Relaxed structures from a DFT study of one added water molecule (whole or as two hydroxyls) in amorphous In-Ga oxide (In:Ga = 1:1)

They can include metastable forms and reference structures, such as a clean host or a free molecule. Learned potentials proposed many of the starting structures, and made any amorphous part.

A periodic cell (Ga36H2In36O109), relaxed in r2SCAN:
183
Lattice="13.2056 0 0 0 13.2056 0 0 0 13.2056" pbc="T T T"
Ga 1.884 6.506 0.12
In 1.194 3.252 0.62
In 10.434 4.683 0.585
O 6.36 8.498 0.563
Ga 12.539 8.845 0.598
O 7.409 3.456 0.655
O 4.607 3.202 0.823
O 9.198 6.463 0.834
O 9.75 2.222 0.944
Ga 6.005 4.587 1.037
Ga 2.407 9.454 1.043
In 6.568 12.801 0.981
O 2.876 7.689 1.073
O 1.595 5.182 1.397
O 11.823 11.155 1.395
O 1.722 11.917 1.419
O 4.555 0.139 1.499
H 12.897 5.595 1.473
O 0.668 9.499 1.687
Ga 7.42 9.536 1.673
In 11.369 1.31 1.773
O 11.999 5.466 1.814
O 4.99 5.941 1.83
O 9.238 9.287 1.799
O 7.72 11.331 1.827
O 2.239 1.891 1.889
Ga 4.093 1.883 2.021
Ga 9.963 7.621 2.046
In 4.815 8.028 1.983
O 11.704 8.221 2.107
O 12.944 2.721 2.215
O 3.773 9.944 2.166
In 8.264 2.626 2.447
In 9.792 11.227 2.401
Ga 0.197 11.52 2.411
O 6.98 0.954 2.628
O 9.885 4.256 2.639
In 3.642 11.908 2.695
O 10.094 0.024 2.781
O 12.907 0.08 2.946
O 6.73 4.462 2.921
Ga 0.886 1.505 3.098
O 6.481 8.891 3.113
In 2.248 5.826 3.353
Ga 12.946 8.69 3.432
In 11.894 4.25 3.563
Ga 5.308 5.549 3.639
O 9.382 7.064 3.666
O 4.5 1.849 3.835
O 3.95 7.164 3.797
O 0.908 7.38 3.882
O 3.788 4.521 4.041
In 8.459 5.169 3.95
O 0.181 10.501 4.011
Ga 5.981 0.712 4.157
O 2.251 12.358 4.192
O 5.09 12.235 4.299
O 11.387 2.278 4.415
O 8.422 3.037 4.532
O 0.714 4.701 4.51
O 10.399 11.073 4.54
In 11.188 0.029 4.561
O 6.574 6.53 4.711
Ga 7.05 8.344 4.741
O 1.472 1.81 4.786
O 11.774 8.59 4.954
O 11.457 5.667 5.129
Ga 4.198 3.183 5.277
Ga 10.124 7.528 5.317
O 7.585 11.656 5.288
Ga 2.604 0.494 5.447
Ga 9.834 2.418 5.454
O 8.649 8.864 5.477
Ga 1.503 11.076 5.463
In 3.919 8.107 5.611
Ga 5.815 11.126 5.614
In 0.085 6.591 5.671
Ga 11.961 10.429 5.651
O 9.604 0.611 5.827
O 6.62 1.106 5.837
O 5.731 9.254 5.75
O 12.533 12.365 5.808
O 5.817 3.833 5.881
O 8.841 5.651 5.923
Ga 9.077 10.618 5.879
O 2.833 9.851 5.964
In 0.941 3.398 6.125
O 3.748 1.589 6.342
O 2.249 6.884 6.336
Ga 7.99 0.026 6.48
O 2.979 3.938 6.75
In 6.856 5.66 6.693
O 0.32 10.273 6.726
O 2.067 12.48 6.767
O 4.841 6.598 7.003
Ga 6.671 2.67 7.096
O 10.271 3.064 7.101
In 10.586 5.129 7.06
O 10.527 7.31 7.082
O 10.653 10.324 7.091
O 0.306 1.932 7.444
Ga 3.245 5.691 7.377
O 5.435 11.639 7.368
O 13.004 4.748 7.496
O 0.043 7.644 7.512
O 8.569 11.695 7.542
In 1.696 8.939 7.625
In 13.066 13.127 7.658
O 7.393 7.223 8.043
O 7.848 1.292 8.051
Ga 3.516 2.258 8.114
O 7.395 4.177 8.059
In 3.523 11.968 8.227
O 11.038 0.02 8.417
O 5.299 2.614 8.426
In 11.471 8.605 8.391
O 3.55 8.702 8.589
Ga 10.255 11.569 8.579
In 9.824 1.776 8.742
In 5.501 7.937 8.673
In 6.974 11.222 8.873
O 10.126 5.656 9.007
In 0.489 6.177 9.006
O 3.522 0.631 9.131
In 13.076 3.167 9.1
O 2.55 5.746 9.068
Ga 8.818 6.986 9.155
O 2.237 2.906 9.32
O 0.91 12.417 9.306
O 9.711 8.515 9.561
O 11.566 10.53 9.618
O 1.188 9.568 9.67
In 6.229 1.413 9.825
O 11.031 3.234 9.784
O 6.343 9.514 9.757
O 5.434 6.31 9.927
In 6.586 4.625 9.98
O 12.471 7.505 9.957
Ga 0.098 10.975 10.11
O 3.817 11.167 10.096
O 8.935 11.405 10.056
O 6.387 12.648 10.202
In 1.828 1.004 10.42
O 13.078 1.562 10.444
O 0.52 4.675 10.497
O 7.416 2.877 10.636
Ga 2.471 4.412 10.561
Ga 10.111 4.827 10.633
In 3.039 9.309 10.605
O 8.304 5.907 10.729
O 9.682 1.036 10.85
O 4.45 4.162 10.966
In 9.86 9.737 11.221
Ga 8.918 12.668 11.446
In 4.59 12.541 11.463
In 11.445 2.044 11.631
Ga 4.602 6.281 11.577
O 4.478 8.207 11.628
O 5.079 1.362 11.665
Ga 12.099 7.222 11.669
O 11.032 5.82 11.936
O 2.774 5.921 11.854
In 6.123 9.545 11.877
O 9.855 3.635 12.045
H 12.876 4.133 11.973
O 8.141 8.893 11.996
O 0.006 11.426 11.967
O 2.593 13.119 12.003
O 2.327 2.929 12.073
Ga 4.198 2.839 12.232
In 8.301 2.3 12.424
O 11.412 8.844 12.371
O 10.065 11.539 12.418
O 2.433 10.129 12.539
O 6.095 5.694 12.615
In 7.815 6.924 12.569
O 7.799 0.276 12.659
O 12.599 3.568 12.742
O 5.637 11.353 12.807
Ga 1.67 11.795 12.774
O 0.286 7.384 12.932
Ga 11.736 12.015 12.937
O 11.998 0.605 13.11

A periodic cell (Ga36H2In36O109), relaxed in HSE06:
183
Lattice="13.2056 0 0 0 13.2056 0 0 0 13.2056" pbc="T T T"
Ga 1.902 6.511 0.13
In 1.209 3.278 0.639
In 10.469 4.765 0.578
O 6.351 8.539 0.564
Ga 12.55 8.8 0.593
O 7.417 3.477 0.656
O 4.635 3.194 0.825
O 9.218 6.513 0.825
In 6.566 12.814 0.948
O 9.693 2.115 0.958
Ga 6.012 4.6 1.046
O 2.897 7.719 1.04
Ga 2.405 9.476 1.032
O 1.612 5.204 1.423
O 11.814 11.174 1.407
O 1.716 11.897 1.408
O 4.558 0.138 1.508
H 12.948 5.576 1.508
O 0.664 9.48 1.674
Ga 7.406 9.562 1.683
In 11.365 1.304 1.765
O 12.045 5.45 1.825
O 5.006 5.956 1.845
O 7.725 11.352 1.793
O 2.244 1.918 1.906
O 9.22 9.308 1.854
Ga 4.101 1.884 2.022
In 4.809 8.037 1.984
Ga 9.952 7.65 2.071
O 11.701 8.215 2.105
O 3.776 9.96 2.148
O 12.934 2.71 2.206
In 8.259 2.621 2.429
In 9.787 11.241 2.419
Ga 0.192 11.522 2.409
O 6.975 0.953 2.608
O 9.905 4.258 2.591
In 3.652 11.908 2.697
O 10.125 0.015 2.796
O 12.919 0.082 2.944
O 6.75 4.492 2.928
Ga 0.881 1.513 3.096
O 6.482 8.881 3.109
In 2.247 5.821 3.394
Ga 12.945 8.685 3.435
In 11.894 4.235 3.564
Ga 5.318 5.562 3.646
O 9.407 7.039 3.683
O 4.525 1.865 3.829
O 3.928 7.178 3.793
In 8.485 5.148 3.948
O 0.872 7.352 3.901
O 0.191 10.496 4
Ga 5.993 0.713 4.148
O 3.805 4.54 4.073
O 2.274 12.336 4.199
O 5.11 12.234 4.281
O 11.394 2.278 4.421
O 8.462 3.028 4.486
O 0.727 4.673 4.52
O 10.395 11.082 4.547
In 11.197 0.039 4.563
O 6.551 6.54 4.738
Ga 7.031 8.342 4.746
O 1.449 1.787 4.795
O 11.749 8.618 4.934
O 11.47 5.615 5.148
Ga 4.216 3.174 5.281
Ga 10.131 7.586 5.306
O 7.595 11.657 5.292
Ga 2.582 0.479 5.456
Ga 9.842 2.413 5.453
O 8.638 8.872 5.463
Ga 1.515 11.049 5.457
In 3.914 8.084 5.621
Ga 5.828 11.125 5.593
In 0.089 6.54 5.688
O 5.711 9.26 5.724
Ga 11.956 10.437 5.652
O 9.612 0.611 5.821
O 6.636 1.103 5.831
O 12.517 12.366 5.814
O 5.826 3.815 5.905
O 8.799 5.596 5.927
Ga 9.078 10.622 5.877
O 2.815 9.804 5.969
In 0.961 3.384 6.137
O 3.728 1.586 6.329
O 2.249 6.844 6.326
Ga 8.002 0.033 6.482
In 6.84 5.653 6.711
O 0.315 10.263 6.705
O 2.989 3.921 6.765
O 2.079 12.445 6.762
In 10.536 5.133 7.048
O 4.833 6.6 7.023
Ga 6.661 2.658 7.128
O 10.258 3.068 7.1
O 10.525 7.298 7.056
O 10.644 10.315 7.092
O 5.449 11.618 7.346
Ga 3.243 5.677 7.383
O 0.303 1.932 7.458
O 13.05 4.74 7.502
O 0.045 7.635 7.499
O 8.562 11.694 7.545
In 1.68 8.942 7.629
In 13.034 13.139 7.648
O 7.873 1.311 8.051
Ga 3.509 2.247 8.116
O 7.33 4.186 8.102
O 7.376 7.217 8.064
In 3.569 11.972 8.19
O 11.018 0.014 8.411
O 5.296 2.537 8.436
In 11.454 8.577 8.386
O 3.527 8.679 8.596
Ga 10.243 11.56 8.579
In 9.844 1.778 8.743
In 5.485 7.934 8.696
In 6.974 11.225 8.868
O 10.086 5.638 9.001
In 0.514 6.171 8.994
O 3.446 0.609 9.085
In 13.089 3.182 9.108
O 2.559 5.737 9.074
Ga 8.791 6.972 9.185
O 2.25 2.898 9.344
O 0.821 12.424 9.299
O 9.715 8.487 9.575
O 11.542 10.508 9.612
O 6.322 9.533 9.75
O 1.175 9.574 9.665
O 11.033 3.24 9.791
In 6.267 1.433 9.87
O 12.476 7.482 9.93
In 6.58 4.635 10.024
O 5.456 6.329 9.96
Ga 0.068 10.964 10.106
O 3.769 11.181 10.065
O 8.924 11.418 10.062
O 6.297 12.659 10.118
In 1.792 0.957 10.368
O 13.082 1.592 10.449
O 0.53 4.684 10.49
Ga 2.479 4.407 10.578
Ga 10.121 4.82 10.64
In 3.028 9.329 10.591
O 7.426 2.896 10.681
O 8.31 5.902 10.762
O 9.71 1.049 10.854
O 4.476 4.169 10.973
In 9.856 9.731 11.217
In 4.562 12.546 11.423
Ga 8.959 12.682 11.451
O 5.045 1.36 11.643
In 11.466 2.057 11.64
Ga 4.605 6.314 11.592
Ga 12.115 7.228 11.645
O 4.475 8.239 11.607
O 11.037 5.837 11.922
O 2.791 5.928 11.865
In 6.118 9.56 11.873
H 12.932 4.118 11.956
O 8.13 8.895 11.981
O 13.203 11.434 11.959
O 2.568 13.121 11.97
O 2.346 2.993 12.11
O 9.9 3.641 12.092
Ga 4.204 2.848 12.235
O 11.432 8.844 12.356
O 10.081 11.531 12.4
In 8.332 2.31 12.451
O 2.422 10.139 12.525
O 7.769 0.286 12.598
O 6.094 5.735 12.64
In 7.813 6.942 12.579
O 12.642 3.573 12.729
O 5.634 11.382 12.759
Ga 1.661 11.8 12.763
O 0.292 7.362 12.918
Ga 11.74 12.01 12.945
O 11.979 0.603 13.107

A periodic cell (Ga36H2In36O109), relaxed in r2SCAN:
183
Lattice="13.2056 0 0 0 13.2056 0 0 0 13.2056" pbc="T T T"
Ga 1.894 6.516 0.097
In 10.58 4.615 0.534
In 1.061 3.212 0.556
O 6.393 8.504 0.569
Ga 12.523 8.893 0.591
O 7.278 3.309 0.657
O 4.54 3.231 0.839
O 9.26 6.429 0.816
O 9.677 2.205 0.933
Ga 5.997 4.57 1.021
In 6.56 12.814 0.961
O 2.88 7.657 1.113
Ga 2.406 9.429 1.068
O 1.57 5.163 1.368
O 11.853 11.054 1.388
O 1.737 11.839 1.408
O 4.545 0.138 1.494
In 11.44 1.444 1.641
H 0.128 5.439 1.616
O 0.663 9.433 1.727
Ga 7.441 9.568 1.666
O 2.2 1.879 1.845
O 5.01 5.931 1.834
O 9.275 9.344 1.785
O 7.736 11.362 1.82
O 12.346 5.551 1.87
Ga 4.049 1.882 2.008
H 12.202 6.537 2.001
Ga 9.906 7.662 2.009
In 4.847 8.025 1.979
O 11.748 8.019 2.066
O 3.786 9.925 2.175
In 8.236 2.571 2.421
O 12.979 2.758 2.405
In 9.796 11.314 2.396
Ga 0.206 11.543 2.416
O 6.982 0.902 2.649
O 10.099 4.31 2.593
O 10.199 0.107 2.711
In 3.655 11.892 2.69
O 12.94 0.093 2.912
O 6.819 4.496 2.888
Ga 0.933 1.494 3.139
O 6.515 8.91 3.108
In 2.314 5.832 3.346
Ga 12.99 8.704 3.426
Ga 5.377 5.548 3.636
O 9.4 7.087 3.646
In 11.958 4.206 3.673
O 4.486 1.839 3.825
O 3.987 7.173 3.794
In 8.572 5.157 3.891
O 0.905 7.346 3.856
O 3.848 4.527 4.033
O 0.211 10.521 4.009
Ga 5.968 0.7 4.164
O 2.269 12.371 4.182
O 5.074 12.232 4.322
O 8.535 3.049 4.444
In 11.236 0.103 4.521
O 0.785 4.704 4.538
O 10.409 11.137 4.51
O 11.484 2.315 4.622
O 6.611 6.546 4.702
Ga 7.083 8.355 4.735
O 1.534 1.798 4.82
O 11.769 8.655 4.89
O 11.501 5.711 5.117
Ga 4.228 3.183 5.275
Ga 10.167 7.571 5.286
O 7.592 11.671 5.28
O 8.685 8.892 5.449
Ga 2.679 0.482 5.452
Ga 9.848 2.422 5.51
Ga 1.533 11.091 5.462
In 3.958 8.107 5.613
Ga 11.981 10.481 5.623
Ga 5.832 11.125 5.623
In 0.157 6.559 5.683
O 9.61 0.608 5.796
O 6.647 1.128 5.819
O 5.763 9.256 5.752
O 12.551 12.402 5.79
O 5.859 3.825 5.862
O 8.885 5.626 5.883
O 2.848 9.84 5.939
Ga 9.101 10.649 5.856
In 0.962 3.376 6.144
O 2.287 6.879 6.318
O 3.81 1.585 6.353
Ga 8.004 0.036 6.478
O 3.011 3.931 6.744
In 6.904 5.655 6.659
O 0.335 10.297 6.713
O 2.119 12.476 6.768
O 4.877 6.593 6.989
Ga 6.688 2.67 7.11
In 10.616 5.154 7.054
O 10.546 7.335 7.052
O 10.678 10.355 7.061
O 10.205 3.099 7.156
Ga 3.282 5.689 7.366
O 5.456 11.639 7.373
O 0.318 1.946 7.484
O 13.015 4.77 7.468
O 0.07 7.665 7.49
O 8.581 11.696 7.536
In 1.722 8.961 7.611
In 13.058 13.146 7.655
O 7.847 1.283 8.049
O 7.43 4.183 8.041
O 7.419 7.225 8.012
Ga 3.534 2.275 8.11
In 3.555 11.975 8.247
O 11.033 0.044 8.418
O 5.31 2.658 8.435
In 11.489 8.626 8.367
O 3.578 8.701 8.576
Ga 10.264 11.586 8.566
In 5.529 7.926 8.665
In 9.806 1.794 8.788
In 6.994 11.228 8.88
O 10.178 5.699 9.004
O 2.587 5.77 9.048
In 0.516 6.204 8.99
O 3.555 0.644 9.14
In 13.089 3.2 9.13
Ga 8.839 7.004 9.133
O 2.264 2.914 9.318
O 0.901 12.44 9.306
O 9.711 8.552 9.515
O 1.213 9.576 9.649
O 11.577 10.542 9.598
In 6.16 1.404 9.839
O 11.042 3.253 9.802
O 6.361 9.511 9.753
O 5.461 6.29 9.914
O 12.485 7.534 9.944
In 6.623 4.617 9.954
Ga 0.112 10.975 10.09
O 3.797 11.156 10.114
O 8.947 11.43 10.058
O 6.33 12.639 10.185
In 1.844 1.019 10.425
O 13.107 1.603 10.48
Ga 2.47 4.436 10.544
O 0.556 4.716 10.456
O 7.398 2.847 10.605
Ga 10.147 4.851 10.626
In 3.055 9.28 10.601
O 8.322 5.931 10.694
O 9.715 1.051 10.881
O 4.435 4.171 10.992
In 9.865 9.731 11.201
In 4.578 12.523 11.486
Ga 8.96 12.674 11.464
Ga 4.629 6.253 11.565
O 4.506 8.186 11.622
O 5.029 1.361 11.685
In 11.474 2.093 11.652
Ga 12.146 7.22 11.66
O 2.787 5.947 11.837
O 11.094 5.809 11.943
In 6.143 9.527 11.873
O 9.754 3.703 12.02
O 8.16 8.868 11.987
O 0.01 11.344 11.965
O 2.574 13.09 12.002
O 2.28 2.929 12.07
Ga 4.154 2.847 12.254
In 8.29 2.297 12.4
O 11.397 8.825 12.372
O 10.06 11.504 12.436
O 7.78 0.263 12.623
O 6.129 5.681 12.615
In 7.862 6.892 12.556
O 2.438 10.075 12.55
O 5.64 11.332 12.817
Ga 1.672 11.746 12.758
O 0.314 7.428 12.925
Ga 11.744 11.955 12.936
O 12.01 0.523 13.076
O 12.265 3.296 13.181

A periodic cell (Ga36H2In36O109), relaxed in HSE06:
183
Lattice="13.2056 0 0 0 13.2056 0 0 0 13.2056" pbc="T T T"
Ga 1.917 6.516 0.112
In 10.601 4.623 0.532
In 1.067 3.239 0.574
O 6.377 8.541 0.57
Ga 12.541 8.828 0.581
O 7.301 3.342 0.659
O 4.575 3.217 0.838
O 9.275 6.448 0.807
In 6.564 12.811 0.939
O 9.673 2.21 0.962
Ga 6.005 4.584 1.027
O 2.907 7.692 1.07
Ga 2.405 9.454 1.054
O 1.596 5.181 1.399
O 11.847 11.076 1.4
O 1.728 11.819 1.395
O 4.553 0.134 1.505
In 11.436 1.441 1.642
H 0.152 5.454 1.645
O 0.659 9.408 1.712
Ga 7.438 9.574 1.675
O 9.267 9.34 1.82
O 7.748 11.365 1.791
O 2.206 1.904 1.859
O 12.376 5.549 1.887
O 5.033 5.946 1.85
Ga 4.057 1.881 2.008
H 12.21 6.523 2.026
Ga 9.907 7.659 2.025
In 4.84 8.034 1.982
O 11.748 8.005 2.067
O 3.788 9.943 2.156
In 8.216 2.573 2.415
O 12.97 2.75 2.4
In 9.798 11.309 2.403
Ga 0.2 11.549 2.414
O 6.98 0.899 2.631
O 10.13 4.349 2.584
O 10.22 0.09 2.703
In 3.665 11.893 2.693
O 12.954 0.097 2.914
O 6.84 4.519 2.899
Ga 0.931 1.503 3.139
O 6.518 8.893 3.103
In 2.31 5.822 3.398
Ga 12.995 8.7 3.427
Ga 5.388 5.555 3.642
In 11.963 4.191 3.677
O 9.419 7.076 3.666
O 4.512 1.853 3.816
O 3.96 7.186 3.786
In 8.598 5.146 3.896
O 0.872 7.321 3.88
O 0.225 10.517 3.994
O 3.867 4.542 4.066
Ga 5.978 0.698 4.157
O 2.291 12.352 4.187
O 5.095 12.228 4.305
O 8.567 3.041 4.409
In 11.231 0.105 4.511
O 0.797 4.672 4.547
O 10.399 11.146 4.509
O 11.477 2.3 4.606
O 6.577 6.558 4.734
Ga 7.062 8.355 4.742
O 1.514 1.778 4.83
O 11.746 8.692 4.864
O 11.518 5.655 5.145
Ga 4.249 3.171 5.28
Ga 10.169 7.643 5.276
O 7.598 11.675 5.286
O 8.668 8.906 5.442
Ga 2.657 0.468 5.462
Ga 9.853 2.415 5.502
Ga 1.547 11.064 5.451
In 3.95 8.079 5.62
Ga 11.976 10.493 5.623
Ga 5.843 11.124 5.607
In 0.16 6.51 5.706
O 5.738 9.263 5.725
O 9.612 0.606 5.787
O 6.656 1.123 5.815
O 12.526 12.408 5.79
O 5.868 3.81 5.886
O 8.838 5.578 5.89
O 2.825 9.789 5.94
Ga 9.099 10.659 5.854
In 0.988 3.366 6.161
O 3.793 1.579 6.341
O 2.289 6.826 6.299
Ga 8.011 0.044 6.48
In 6.884 5.653 6.68
O 0.331 10.297 6.692
O 3.026 3.911 6.762
O 2.139 12.437 6.761
In 10.564 5.16 7.037
O 4.868 6.597 7.012
O 10.552 7.332 7.021
Ga 6.684 2.663 7.138
O 10.202 3.102 7.144
O 10.665 10.351 7.056
Ga 3.283 5.673 7.373
O 5.472 11.621 7.358
O 0.316 1.948 7.498
O 13.073 4.766 7.473
O 0.08 7.662 7.48
O 8.571 11.699 7.541
In 1.705 8.977 7.618
In 13.019 13.161 7.639
O 7.874 1.306 8.044
O 7.401 7.224 8.033
Ga 3.529 2.265 8.112
O 7.373 4.195 8.081
In 3.602 11.981 8.214
O 11.012 0.036 8.41
O 5.308 2.589 8.441
In 11.476 8.597 8.367
O 3.555 8.688 8.581
Ga 10.252 11.575 8.565
In 5.511 7.927 8.689
In 9.83 1.795 8.779
In 6.995 11.233 8.882
O 10.139 5.686 8.99
In 0.548 6.202 8.977
O 3.488 0.626 9.1
In 13.105 3.215 9.139
O 2.601 5.763 9.056
Ga 8.811 6.993 9.16
O 2.276 2.905 9.342
O 0.815 12.454 9.293
O 9.719 8.523 9.533
O 1.203 9.593 9.645
O 11.557 10.52 9.585
O 6.344 9.53 9.749
O 11.052 3.255 9.793
In 6.188 1.425 9.88
O 5.479 6.308 9.942
O 12.493 7.509 9.92
In 6.615 4.628 9.995
Ga 0.083 10.974 10.084
O 3.766 11.173 10.084
O 8.939 11.434 10.063
O 6.273 12.655 10.126
In 1.811 0.973 10.372
O 0.566 4.729 10.445
O 13.117 1.639 10.497
Ga 2.475 4.431 10.564
Ga 10.156 4.844 10.619
In 3.047 9.306 10.588
O 7.389 2.867 10.654
O 8.326 5.924 10.718
O 9.731 1.061 10.876
O 4.456 4.176 10.998
In 9.861 9.72 11.203
In 4.555 12.528 11.453
Ga 8.991 12.684 11.464
Ga 4.63 6.282 11.576
Ga 12.157 7.206 11.636
O 4.502 8.216 11.594
O 4.996 1.358 11.668
In 11.486 2.106 11.656
O 11.097 5.807 11.93
O 2.804 5.949 11.851
In 6.14 9.534 11.872
O 9.784 3.694 12.026
O 8.151 8.859 11.975
O -0.001 11.369 11.953
O 2.552 13.091 11.969
O 2.291 2.995 12.108
Ga 4.154 2.857 12.255
In 8.314 2.308 12.423
O 11.421 8.815 12.355
O 10.073 11.493 12.413
O 2.424 10.089 12.534
O 7.785 0.275 12.603
O 6.128 5.718 12.635
In 7.871 6.896 12.564
Ga 1.66 11.754 12.746
O 5.647 11.361 12.769
O 0.32 7.39 12.911
Ga 11.743 11.953 12.947
O 11.967 0.527 13.075
O 12.279 3.305 13.183
